Relaxed structures from a DFT study of these cases:
- tricarbonyl(1,3-cyclohexadiene)ruthenium adsorbed on a full inhibitor layer of butanethiol (bound by BuSH → C4H9S* + ½ H2; 5.7 per nm²) on bare Ru(0001)
- the reaction Ru(chd)(CO)3 → Ru(chd)(CO)2* + CO* (Ru(chd)(CO)3 = tricarbonyl(1,3-cyclohexadiene)ruthenium) at a full inhibitor layer of butanethiol (bound by BuSH → C4H9S* + ½ H2; 5.7 per nm²) on bare Ru(0001)
- the reaction Ru(chd)(CO)3 → C9H7O3Ru* + H* (by C-H scission; Ru(chd)(CO)3 = tricarbonyl(1,3-cyclohexadiene)ruthenium) at a full inhibitor layer of butanethiol (bound by BuSH → C4H9S* + ½ H2; 5.7 per nm²) on bare Ru(0001)
- the reaction [C4H9S]* + Ru(chd)(CO)3 → [C4H9S]Ru(chd)(CO)2* + CO (Ru(chd)(CO)3 = tricarbonyl(1,3-cyclohexadiene)ruthenium) at a full inhibitor layer of butanethiol (bound by BuSH → C4H9S* + ½ H2; 5.7 per nm²) on bare Ru(0001)
- tricarbonyl(1,3-cyclohexadiene)ruthenium adsorbed on a full inhibitor layer of butanethiol (bound by BuSH → C4H9S* + ½ H2; 5.7 per nm²), less one molecule per cell, on bare Ru(0001)
- the reaction Ru(chd)(CO)3 → C9H7O3Ru* + H* (by C-H scission; Ru(chd)(CO)3 = tricarbonyl(1,3-cyclohexadiene)ruthenium) at a full inhibitor layer of butanethiol (bound by BuSH → C4H9S* + ½ H2; 5.7 per nm²), less one molecule per cell, on bare Ru(0001)
- the reaction Ru(chd)(CO)3 → Ru(chd)(CO)2* + CO* (Ru(chd)(CO)3 = tricarbonyl(1,3-cyclohexadiene)ruthenium) at a full inhibitor layer of butanethiol (bound by BuSH → C4H9S* + ½ H2; 5.7 per nm²), less one molecule per cell, on bare Ru(0001)
- the reaction [C4H9S]* + Ru(chd)(CO)3 → [C4H9S]Ru(chd)(CO)2* + CO (Ru(chd)(CO)3 = tricarbonyl(1,3-cyclohexadiene)ruthenium) at a full inhibitor layer of butanethiol (bound by BuSH → C4H9S* + ½ H2; 5.7 per nm²), less one molecule per cell, on bare Ru(0001)

They can include metastable forms and reference structures, such as a clean host or a free molecule. Learned potentials proposed many of the starting structures, and made any amorphous part.

A slab (C45H89O3Ru101S9), relaxed in r2SCAN+rVV10 with the first 50 atoms held:
247
Lattice="13.485 0 0 -6.7425 11.6784 0 0 0 32.5" pbc="T T F"
Ru 0 1.557 6
Ru 2.697 1.557 6
Ru 5.394 1.557 6
Ru 8.091 1.557 6
Ru 10.788 1.557 6
Ru -1.349 3.893 6
Ru 1.348 3.893 6
Ru 4.045 3.893 6
Ru 6.742 3.893 6
Ru 9.439 3.893 6
Ru -2.697 6.229 6
Ru 0 6.229 6
Ru 2.697 6.229 6
Ru 5.394 6.229 6
Ru 8.091 6.229 6
Ru -4.046 8.564 6
Ru -1.349 8.564 6
Ru 1.348 8.564 6
Ru 4.045 8.564 6
Ru 6.742 8.564 6
Ru -5.394 10.9 6
Ru -2.697 10.9 6
Ru 0 10.9 6
Ru 2.697 10.9 6
Ru 5.394 10.9 6
Ru 1.348 0.779 8.126
Ru 4.045 0.779 8.126
Ru 6.742 0.779 8.126
Ru 9.439 0.779 8.126
Ru 12.136 0.779 8.126
Ru 0 3.114 8.126
Ru 2.697 3.114 8.126
Ru 5.394 3.114 8.126
Ru 8.091 3.114 8.126
Ru 10.788 3.114 8.126
Ru -1.349 5.45 8.126
Ru 1.348 5.45 8.126
Ru 4.045 5.45 8.126
Ru 6.742 5.45 8.126
Ru 9.439 5.45 8.126
Ru -2.697 7.786 8.126
Ru 0 7.786 8.126
Ru 2.697 7.786 8.126
Ru 5.394 7.786 8.126
Ru 8.091 7.786 8.126
Ru -4.046 10.121 8.126
Ru -1.349 10.121 8.126
Ru 1.348 10.121 8.126
Ru 4.045 10.121 8.126
Ru 6.742 10.121 8.126
Ru 5.388 1.556 10.237
Ru 8.087 1.551 10.242
Ru 10.783 1.559 10.24
Ru -1.358 3.894 10.247
Ru 6.735 3.9 10.245
Ru -2.701 6.235 10.232
Ru -0.009 6.221 10.23
Ru 8.09 6.23 10.244
Ru -4.051 8.57 10.24
Ru -1.348 8.557 10.24
Ru 1.355 8.555 10.246
Ru 4.052 8.565 10.236
Ru -2.709 10.903 10.237
Ru 0.004 10.906 10.244
Ru 2.702 10.901 10.232
Ru 0.01 1.554 10.259
Ru 2.69 1.569 10.252
Ru 1.357 3.883 10.25
Ru 4.041 3.893 10.255
Ru 9.445 3.895 10.251
Ru 2.698 6.231 10.258
Ru 5.401 6.241 10.253
Ru 6.736 8.571 10.271
Ru -5.392 10.904 10.266
Ru 5.398 10.9 10.258
Ru 1.352 0.785 12.345
Ru 4.053 0.774 12.293
Ru 6.77 0.774 12.316
Ru 9.434 0.769 12.296
Ru 12.128 0.781 12.315
Ru -0.006 3.136 12.317
Ru 5.397 3.096 12.313
Ru 10.776 3.112 12.319
Ru 8.071 3.152 12.296
Ru -1.337 5.437 12.303
Ru 4.048 5.424 12.313
Ru 9.413 5.435 12.323
Ru 1.333 5.478 12.295
Ru 6.753 5.465 12.283
Ru -2.681 7.748 12.308
Ru 0.006 7.79 12.311
Ru 2.701 7.772 12.323
Ru 8.087 7.775 12.322
Ru -4.019 10.121 12.327
Ru -1.341 10.118 12.295
Ru 1.341 10.131 12.31
Ru 4.043 10.115 12.314
Ru 2.687 3.147 12.354
Ru 5.425 7.772 12.353
Ru 6.747 10.175 12.351
S 5.356 1.504 14.05
S -4.024 8.492 14.024
S 4.02 8.573 14.027
S 0.007 9.314 14.024
S 10.658 1.569 14.072
S -0.159 4.611 14.119
S 3.598 4.305 14.295
S 8.52 4.396 14.259
S -5.872 11.321 14.322
H 6.251 4.656 15.132
H 7.121 6.202 15.127
H 2.069 6.006 15.204
H -0.105 1.632 15.3
H -2.198 4.264 15.316
H 8.663 1.443 15.378
C 7.208 5.136 15.357
H 3.516 1.791 15.504
C -0.046 0.593 15.631
C 9.709 1.273 15.646
C -1.186 4.498 15.648
C 2.857 5.368 15.611
H 12.423 0.195 15.694
C 4.49 1.322 15.669
H 4.332 0.246 15.791
H 9.854 0.205 15.834
C -4.485 8.236 15.789
H 7.928 8.446 15.818
C 3.862 8.873 15.846
C 0.172 9.144 15.835
H 3.706 6 15.897
H -1.59 6.583 15.882
H 5.813 9.731 15.906
H 3.265 9.786 15.926
H 9.16 7.167 15.964
H 1.062 8.53 15.992
H -0.576 11.113 16.105
H -0.789 3.652 16.216
H -0.701 8.578 16.166
H 1.165 11.009 16.16
H 3.288 8.039 16.256
H 5.746 8.06 16.422
C -1.118 5.776 16.455
C 5.223 9.02 16.493
H -3.886 10.151 16.539
C 0.248 10.508 16.486
H 9.915 3.162 16.623
H 1.427 4.078 16.568
H -0.069 6.064 16.592
H 5.266 3.036 16.681
H -2.662 8.901 16.729
H 1.71 0.847 16.845
H 6.279 1.609 16.834
C 5.237 1.949 16.826
C 10.144 2.113 16.825
C 2.394 4.543 16.797
C 7.638 4.896 16.797
C -3.739 9.095 16.789
H 8.687 5.197 16.913
C 0.695 0.446 16.951
H 11.225 2.043 16.958
H 3.096 3.719 16.964
H 7.607 3.821 17.012
H -5.93 11.059 17.182
H 6.84 6.722 17.568
H 5.744 5.361 17.713
H -2.871 5.594 17.698
C -1.783 5.621 17.824
C 6.797 5.656 17.812
H -0.076 2.213 17.912
H 1.699 6.269 17.888
H 8.357 1.735 17.964
C 5.143 9.475 17.952
C 0.192 10.446 18.007
H 4.533 10.384 18.01
C -0.011 1.137 18.116
C 9.443 1.677 18.11
H 3.501 1.836 18.088
C 2.304 5.373 18.075
H 12.443 0.773 18.18
C 4.571 1.61 18.157
C -4.25 8.808 18.202
H 8.147 8.942 18.212
H 4.642 0.53 18.326
H 9.666 0.621 18.309
H -1.51 4.65 18.252
H 3.308 5.736 18.325
H 1.248 8.569 18.29
H 6.141 9.771 18.289
H -0.778 10.044 18.318
H 2.286 9.995 18.285
H -1.583 7.714 18.364
H -4.079 7.75 18.436
H 0.239 11.464 18.406
H 3.581 8.118 18.637
C 1.312 9.614 18.604
C -1.394 6.728 18.794
H 5.218 7.522 18.884
C 4.595 8.418 18.902
H 0.716 4.253 19.042
H -0.329 6.673 19.033
H 9.637 3.58 19.123
H -3.788 10.743 19.058
H 5.063 3.442 19.198
C 7.277 5.447 19.242
C 5.177 2.363 19.33
C 9.848 2.525 19.308
C 1.733 4.597 19.253
H -2.545 9.527 19.345
C -3.623 9.686 19.275
H 1.718 1.241 19.429
H 6.246 2.151 19.422
H 8.304 5.804 19.36
C 0.677 0.907 19.453
H 10.919 2.429 19.508
H 2.34 3.714 19.469
H 7.264 4.389 19.513
H -1.951 6.662 19.732
H 1.292 9.631 19.692
H -6.066 11.524 19.712
H 4.575 8.789 19.929
H 6.655 5.983 19.964
H 9.311 2.229 20.213
H 1.697 5.207 20.159
H 0.172 1.444 20.259
H 4.706 2.086 20.275
H -4.048 9.478 20.26
O 4.294 11.4 20.636
H 2.488 8.169 20.961
H 0.027 8.079 21.244
O -0.387 11.455 21.178
C 3.49 11.077 21.387
C 0.586 11.147 21.699
C 2.031 8.408 21.916
C 0.637 7.854 22.122
H 0.691 6.76 22.181
Ru 2.134 10.523 22.622
H 3.987 8.321 22.96
C 2.922 8.512 23.032
H -0.922 8.968 23.154
C -0.002 8.429 23.395
C 9.163 0.372 23.737
H -0.29 7.623 24.08
C 0.951 9.365 24.108
C 2.339 9.024 24.214
O 9.307 1.282 24.419
H 0.527 9.909 24.946
H 2.939 9.247 25.088

A slab (C45H89O3Ru101S9), relaxed in r2SCAN+rVV10 with the first 50 atoms held:
247
Lattice="13.485 0 0 -6.7425 11.6784 0 0 0 32.5" pbc="T T F"
Ru 0 1.557 6
Ru 2.697 1.557 6
Ru 5.394 1.557 6
Ru 8.091 1.557 6
Ru 10.788 1.557 6
Ru -1.349 3.893 6
Ru 1.348 3.893 6
Ru 4.045 3.893 6
Ru 6.742 3.893 6
Ru 9.439 3.893 6
Ru -2.697 6.229 6
Ru 0 6.229 6
Ru 2.697 6.229 6
Ru 5.394 6.229 6
Ru 8.091 6.229 6
Ru -4.046 8.564 6
Ru -1.349 8.564 6
Ru 1.348 8.564 6
Ru 4.045 8.564 6
Ru 6.742 8.564 6
Ru -5.394 10.9 6
Ru -2.697 10.9 6
Ru 0 10.9 6
Ru 2.697 10.9 6
Ru 5.394 10.9 6
Ru 1.348 0.779 8.126
Ru 4.045 0.779 8.126
Ru 6.742 0.779 8.126
Ru 9.439 0.779 8.126
Ru 12.136 0.779 8.126
Ru 0 3.114 8.126
Ru 2.697 3.114 8.126
Ru 5.394 3.114 8.126
Ru 8.091 3.114 8.126
Ru 10.788 3.114 8.126
Ru -1.349 5.45 8.126
Ru 1.348 5.45 8.126
Ru 4.045 5.45 8.126
Ru 6.742 5.45 8.126
Ru 9.439 5.45 8.126
Ru -2.697 7.786 8.126
Ru 0 7.786 8.126
Ru 2.697 7.786 8.126
Ru 5.394 7.786 8.126
Ru 8.091 7.786 8.126
Ru -4.046 10.121 8.126
Ru -1.349 10.121 8.126
Ru 1.348 10.121 8.126
Ru 4.045 10.121 8.126
Ru 6.742 10.121 8.126
Ru 5.389 1.557 10.237
Ru 8.091 1.551 10.239
Ru 10.782 1.558 10.237
Ru -1.358 3.892 10.248
Ru 6.733 3.898 10.246
Ru -2.7 6.232 10.236
Ru -0.005 6.22 10.23
Ru 8.091 6.23 10.243
Ru -4.051 8.568 10.235
Ru -1.347 8.556 10.24
Ru 1.354 8.553 10.246
Ru 4.053 8.565 10.237
Ru -2.708 10.904 10.238
Ru 0.005 10.904 10.242
Ru 2.702 10.9 10.235
Ru 0.01 1.556 10.26
Ru 2.689 1.572 10.251
Ru 1.357 3.887 10.257
Ru 4.038 3.894 10.258
Ru 9.444 3.895 10.251
Ru 2.698 6.23 10.253
Ru 5.397 6.241 10.253
Ru 6.737 8.572 10.271
Ru -5.394 10.906 10.264
Ru 5.396 10.899 10.26
Ru 1.355 0.785 12.34
Ru 4.054 0.775 12.29
Ru 6.777 0.768 12.308
Ru 9.43 0.769 12.299
Ru 12.129 0.781 12.315
Ru -0.017 3.136 12.319
Ru 5.398 3.095 12.316
Ru 10.779 3.119 12.317
Ru 8.074 3.152 12.296
Ru -1.333 5.433 12.285
Ru 4.044 5.423 12.316
Ru 9.409 5.436 12.325
Ru 1.3 5.486 12.314
Ru 6.752 5.467 12.281
Ru -2.68 7.747 12.307
Ru 0.001 7.802 12.31
Ru 2.7 7.767 12.325
Ru 8.088 7.776 12.319
Ru -4.022 10.124 12.322
Ru -1.347 10.114 12.293
Ru 1.347 10.125 12.31
Ru 4.043 10.11 12.32
Ru 2.685 3.145 12.361
Ru 5.424 7.771 12.351
Ru 6.748 10.179 12.353
S 5.396 1.462 14.036
S -4.021 8.497 14.014
S 4.027 8.56 14.033
S 0.01 9.317 14.04
S 10.668 1.568 14.055
S 0.009 4.621 14.175
S 3.66 4.255 14.287
S 8.499 4.403 14.264
S -5.856 11.348 14.324
H -1.616 6.248 14.986
H 6.215 4.549 15.089
H 6.984 6.146 15.091
H -2.159 4.587 15.247
H -0.026 1.711 15.274
C 7.135 5.089 15.332
C -1.309 5.264 15.35
H 2.143 5.866 15.349
H 8.756 1.446 15.476
C 0.016 0.676 15.622
H 3.66 1.692 15.61
H 4.399 0.084 15.684
H 12.479 0.303 15.714
C 4.612 1.156 15.671
C 9.822 1.334 15.691
C 3 5.274 15.679
C -4.499 8.186 15.76
H 7.907 8.358 15.78
C 0.157 8.83 15.802
H 5.757 9.879 15.83
H 3.836 5.948 15.896
H 9.179 7.12 15.91
H 1.088 8.264 15.866
C 3.888 8.854 15.856
H 3.201 9.701 15.941
H 10.02 0.289 15.954
H -0.679 8.151 15.992
H 3.414 7.97 16.286
H 5.852 8.247 16.448
H 9.972 3.302 16.502
C 5.242 9.157 16.47
H -0.805 10.596 16.487
H 0.945 10.714 16.462
H -3.967 10.1 16.566
H 1.782 3.824 16.69
C 0.111 10.044 16.707
H 1.789 0.939 16.811
H 6.451 1.175 16.797
C 5.446 1.612 16.849
C 10.295 2.29 16.764
H 11.389 2.307 16.798
H 5.577 2.698 16.798
C 7.517 4.889 16.79
C -0.778 5.333 16.766
H 0.141 5.929 16.78
H -2.714 8.883 16.752
C -3.798 9.043 16.792
C 0.776 0.537 16.931
C 2.696 4.399 16.881
H 3.501 3.664 17.001
H 7.718 3.826 16.972
H 8.455 5.417 17.006
H -0.505 4.33 17.115
H -5.842 11.151 17.163
H -2.07 6.946 17.345
H 6.135 6.389 17.472
H 5.537 4.754 17.613
H -2.716 5.359 17.697
C 6.433 5.371 17.746
C -1.796 5.953 17.718
H 0.059 2.308 17.919
C 5.141 9.691 17.902
H 4.372 10.474 17.931
H 1.666 8.133 18.035
H 12.522 0.904 18.145
C 0.082 1.227 18.102
H 8.646 1.846 18.078
C 9.741 1.898 18.131
H 1.793 5.959 18.066
H 4.694 0.13 18.21
C 4.774 1.222 18.163
H 3.744 1.597 18.158
C 2.569 5.195 18.177
C -4.334 8.7 18.182
H 8.067 8.871 18.189
C 0.147 9.678 18.188
H 6.078 10.191 18.16
H 10.075 0.883 18.378
H 3.505 5.737 18.356
H -4.199 7.626 18.358
H -0.687 9.001 18.408
H 2.289 9.728 18.454
C 1.457 9.037 18.611
H 3.987 8.016 18.7
H -0.023 10.584 18.78
H 9.773 3.863 19.047
C 4.852 8.63 18.956
C -1.279 6.066 19.145
H 5.708 7.962 19.073
C 10.159 2.858 19.235
H 1.302 3.786 19.228
C 6.88 5.34 19.201
H -0.37 6.675 19.184
H -3.805 10.564 19.155
H 11.249 2.928 19.293
C -3.681 9.489 19.305
C 0.751 0.938 19.439
H 1.804 1.23 19.428
H 6.526 1.371 19.442
C 5.5 1.748 19.392
H 5.551 2.839 19.374
C 2.245 4.317 19.377
H 7.695 6.049 19.372
H -2.61 9.284 19.358
H 3.025 3.566 19.532
H 7.247 4.349 19.478
H -1.03 5.084 19.554
H 1.45 8.761 19.665
H -6.036 11.548 19.67
H -2.021 6.525 19.805
H 6.064 5.598 19.882
H 4.654 9.085 19.93
H 9.79 2.533 20.209
H 0.266 1.476 20.256
H 4.989 1.457 20.313
H 2.161 4.904 20.294
H -4.118 9.235 20.274
O 2.137 11.664 20.662
H -1.027 10.817 20.844
H -0.51 8.42 21.21
C 2 10.866 21.473
O 2.98 7.135 21.597
C -1.216 10.416 21.842
H -2.286 10.183 21.876
C -0.429 9.135 22.024
C 2.475 8.049 22.07
H 6.295 0.675 22.464
Ru 1.606 9.581 22.823
C -0.854 11.448 22.92
C -0.282 8.586 23.34
H 4.993 0.08 23.472
H -0.295 7.523 23.545
C 0.158 10.883 23.894
C 3.062 9.923 24.016
C 0.028 9.529 24.348
H 0.555 11.593 24.614
O 3.914 10.168 24.741
H 0.261 9.218 25.359

A slab (C45H89O3Ru101S9), relaxed in r2SCAN+rVV10 with the first 50 atoms held:
247
Lattice="13.485 0 0 -6.7425 11.6784 0 0 0 32.5" pbc="T T F"
Ru 0 1.557 6
Ru 2.697 1.557 6
Ru 5.394 1.557 6
Ru 8.091 1.557 6
Ru 10.788 1.557 6
Ru -1.349 3.893 6
Ru 1.348 3.893 6
Ru 4.045 3.893 6
Ru 6.742 3.893 6
Ru 9.439 3.893 6
Ru -2.697 6.229 6
Ru 0 6.229 6
Ru 2.697 6.229 6
Ru 5.394 6.229 6
Ru 8.091 6.229 6
Ru -4.046 8.564 6
Ru -1.349 8.564 6
Ru 1.348 8.564 6
Ru 4.045 8.564 6
Ru 6.742 8.564 6
Ru -5.394 10.9 6
Ru -2.697 10.9 6
Ru 0 10.9 6
Ru 2.697 10.9 6
Ru 5.394 10.9 6
Ru 1.348 0.779 8.126
Ru 4.045 0.779 8.126
Ru 6.742 0.779 8.126
Ru 9.439 0.779 8.126
Ru 12.136 0.779 8.126
Ru 0 3.114 8.126
Ru 2.697 3.114 8.126
Ru 5.394 3.114 8.126
Ru 8.091 3.114 8.126
Ru 10.788 3.114 8.126
Ru -1.349 5.45 8.126
Ru 1.348 5.45 8.126
Ru 4.045 5.45 8.126
Ru 6.742 5.45 8.126
Ru 9.439 5.45 8.126
Ru -2.697 7.786 8.126
Ru 0 7.786 8.126
Ru 2.697 7.786 8.126
Ru 5.394 7.786 8.126
Ru 8.091 7.786 8.126
Ru -4.046 10.121 8.126
Ru -1.349 10.121 8.126
Ru 1.348 10.121 8.126
Ru 4.045 10.121 8.126
Ru 6.742 10.121 8.126
Ru -0.002 1.561 10.221
Ru -1.351 3.892 10.213
Ru 4.044 3.902 10.235
Ru 6.744 3.888 10.231
Ru 9.438 3.894 10.243
Ru -2.705 6.228 10.203
Ru 0.006 6.219 10.202
Ru 2.69 6.222 10.22
Ru 5.406 6.224 10.212
Ru 8.09 6.232 10.225
Ru -4.06 8.586 10.237
Ru 4.048 8.56 10.225
Ru 6.739 8.577 10.233
Ru -5.403 10.889 10.241
Ru -2.68 10.914 10.237
Ru 2.692 10.914 10.218
Ru 5.371 1.536 10.262
Ru 8.111 1.532 10.306
Ru 2.723 1.554 10.255
Ru 10.761 1.55 10.262
Ru 1.358 3.907 10.252
Ru -1.334 8.598 10.262
Ru 1.344 8.562 10.257
Ru -0.004 10.9 10.26
Ru 5.406 10.902 10.264
Ru 1.34 0.803 12.265
Ru 12.2 0.805 12.3
Ru 0.003 3.124 12.287
Ru 2.743 3.078 12.307
Ru 8.096 3.135 12.307
Ru 10.798 3.122 12.295
Ru 5.426 3.155 12.299
Ru -1.358 5.464 12.258
Ru 4.029 5.5 12.285
Ru 6.729 5.456 12.284
Ru 9.464 5.505 12.284
Ru -2.692 7.759 12.263
Ru 0.005 7.795 12.299
Ru 2.699 7.763 12.265
Ru 5.402 7.789 12.28
Ru 8.099 7.766 12.3
Ru -4.08 10.096 12.303
Ru 4.025 10.088 12.277
Ru 6.717 0.808 12.355
Ru 3.995 0.808 12.543
Ru -1.346 10.068 12.529
Ru 1.318 10.07 12.454
Ru 9.469 0.868 12.616
Ru 1.373 5.475 12.559
Ru 6.707 10.064 12.585
C 0.013 9.156 13.821
C -2.762 10.755 13.864
S -0.21 4.65 13.987
S 0.076 0.13 14.064
S 6.639 4.086 14.113
S -3.953 7.035 14.063
S 2.786 10.707 14.064
S 2.917 5.599 14.31
S 5.728 8.799 14.309
C 6.72 0.865 14.363
S 10.569 2.134 14.352
S 3.574 2.314 14.433
O -3.794 10.232 14.402
O 7.666 1.123 15.043
O 0.121 8.793 14.972
H 1.261 2.469 15.056
Ru 4.94 0.408 15.18
H 2.02 7.656 15.235
H 3.791 7.668 15.202
H 9.366 3.971 15.313
H 7.1 7.05 15.272
C 2.913 7.065 15.439
C 2.146 2.142 15.605
H 4.825 4.04 15.644
H 5.628 5.617 15.623
C 6.828 8.056 15.587
H 7.735 8.663 15.604
C 9.656 3.006 15.708
C 5.794 4.543 15.698
H -3.032 5.564 15.659
C 9.642 6.286 15.743
H 5.201 11.355 15.691
C 12.91 0.175 15.779
H 2.052 1.077 15.794
C -0.087 4.766 15.787
H 8.705 5.734 15.842
H -1.893 9.328 15.849
H 12.721 1.239 15.943
H 8.746 2.449 15.88
C 2.813 10.287 15.898
H 0.932 4.461 15.993
H -1.321 6.511 16.01
H 0.367 6.839 15.996
H 1.957 9.617 15.971
H 3.723 9.688 15.97
H -0.767 3.996 16.148
H 0.269 10.459 16.172
C -0.367 6.13 16.37
C -1.875 10.245 16.421
H 8.899 0.534 16.501
H 2.52 3.993 16.616
C -0.633 10.881 16.568
H 7.231 10.219 16.687
H 5.287 7.293 16.844
H -2.675 7.714 16.828
H -3.941 10.317 16.845
H 1.228 0.085 16.944
C 2.387 2.943 16.872
H 6.759 3.081 16.926
C 2.938 6.535 16.868
C -3.638 7.217 16.919
H -4.387 8.004 16.909
C 6.043 8.076 16.891
C -6.475 11.262 16.89
C 2.744 11.41 16.929
H 11.274 2.297 16.951
C 10.503 3.076 16.977
H 11.042 4.026 17.02
C 6.545 4.152 16.952
H 7.518 4.651 16.985
H 2.078 5.885 17.011
H 3.81 5.889 16.998
H 5.492 9.02 16.955
H 10.482 0.144 17.103
C 6.074 0.516 17.086
H 6.961 1.126 17.097
H 3.338 2.646 17.286
C 4.82 1.034 17.398
C -3.005 10.457 17.388
H 4.834 2.075 17.69
H 0.42 3.32 17.736
H 2.098 8.283 17.778
C -0.322 6.097 17.896
H 3.822 8.209 17.889
H 2.813 0.631 18.034
H 1.045 1.733 18.046
C 1.337 2.779 17.974
C 2.924 7.598 17.958
C 3.792 0.155 18.056
H 4.753 4.059 18.146
H 7.391 6.94 18.09
C 6.881 7.901 18.143
H 7.666 8.661 18.138
H -2.976 9.664 18.147
H 1.432 10.164 18.14
H 9.173 1.965 18.247
C 5.753 4.5 18.211
H 0.618 5.644 18.219
H 5.59 5.58 18.239
H -2.909 5.684 18.233
H 8.856 5.805 18.189
C 9.765 6.411 18.221
H -1.394 7.954 18.234
H 0.331 8.142 18.152
C 6.286 11.403 18.23
H 12.566 0.718 18.283
C 9.71 2.917 18.269
H 8.943 3.69 18.326
H -1.094 5.427 18.284
H 5.456 10.697 18.252
C 2.108 11.01 18.283
C -0.456 7.482 18.512
H 8.202 0.147 18.613
H 4.049 0.058 19.12
H 3.728 9.872 19.189
C 1.869 3.241 19.325
H 2.224 4.272 19.276
C 2.818 7.014 19.362
H -5.732 10.287 19.396
C 3.073 10.711 19.419
H 11.376 2.222 19.477
H 6.635 2.985 19.492
C 10.591 2.982 19.51
C 6.423 4.058 19.504
H 3.551 6.217 19.513
H 1.834 6.587 19.549
C -3.706 7.195 19.53
C 6.123 7.98 19.46
C -6.316 11.207 19.458
H 1.132 0.352 19.582
H 2.713 2.621 19.643
H 11.086 3.953 19.597
H 5.415 7.16 19.569
H -0.401 7.451 19.602
H -4.472 7.969 19.55
H 5.563 8.912 19.552
H 3.702 11.578 19.636
H 7.37 4.581 19.662
H -2.749 7.679 19.712
H 1.102 3.188 20.101
H 2.995 7.776 20.124
H 6.813 7.928 20.305
H 2.526 10.459 20.331
H 10.011 2.823 20.422
H 5.787 4.265 20.368
H 9.589 6.523 20.371
H 6.565 11.154 20.367
